Relaxed structures from a DFT study of these cases:
- solid Ta(C2H6Te)Cl5 (C2H6Te has SMILES C[Te]C); molecular crystal, 2 formula units per primitive cell
- gaseous Ta(C2H6Te)Cl5 (C2H6Te has SMILES C[Te]C); 2 formula units per primitive cell

They can include metastable forms, forms that only their symmetry keeps from distorting, and reference structures, such as a clean host or a free molecule. Many lattices were held, and may come from another functional.

The crystal (Ta(C2H6Te)Cl5), relaxed in rev-vdW-DF2 with the lattice free:
{"group": "Cmc2_1", "cell": {"a": 8.146, "b": 11.995, "c": 10.796}, "sites": [["C", "8b", 0.1911, 0.4542, 0.51], ["Cl", "4a", 0, 0.0191, 0.26], ["Cl", "4a", 0, 0.1827, 0.5215], ["Cl", "4a", 0, 0.2715, 0.1011], ["Cl", "8b", 0.2155, 0.2668, 0.8098], ["H", "8b", 0.1617, 0.3898, 0.5788], ["H", "8b", 0.1924, 0.0642, 0.9635], ["H", "8b", 0.1929, 0.462, 0.0507], ["Ta", "4a", 0, 0.208, 0.3069], ["Te", "4a", 0, 0.4513, 0.3722]]}

A free molecule (2 C, 5 Cl, 6 H, 1 Ta and 1 Te atoms), relaxed in rev-vdW-DF2:
15
pbc="F F F"
H -2.431 0.587 -1.307
H -1.353 1.875 -1.961
H -1.456 1.59 -0.172
H 2.591 0.665 -0.898
H 1.593 1.922 -1.721
H 1.415 1.635 0.062
Cl -0.241 -2.638 3.464
Cl -0.188 0.567 2.196
Cl 0.047 -3.578 0.107
Cl -2.375 -1.535 0.913
Cl 2.242 -1.463 1.289
Te 0.11 -0.299 -1.298
C -1.492 1.133 -1.167
C 1.626 1.182 -0.913
Ta -0.089 -1.644 1.407
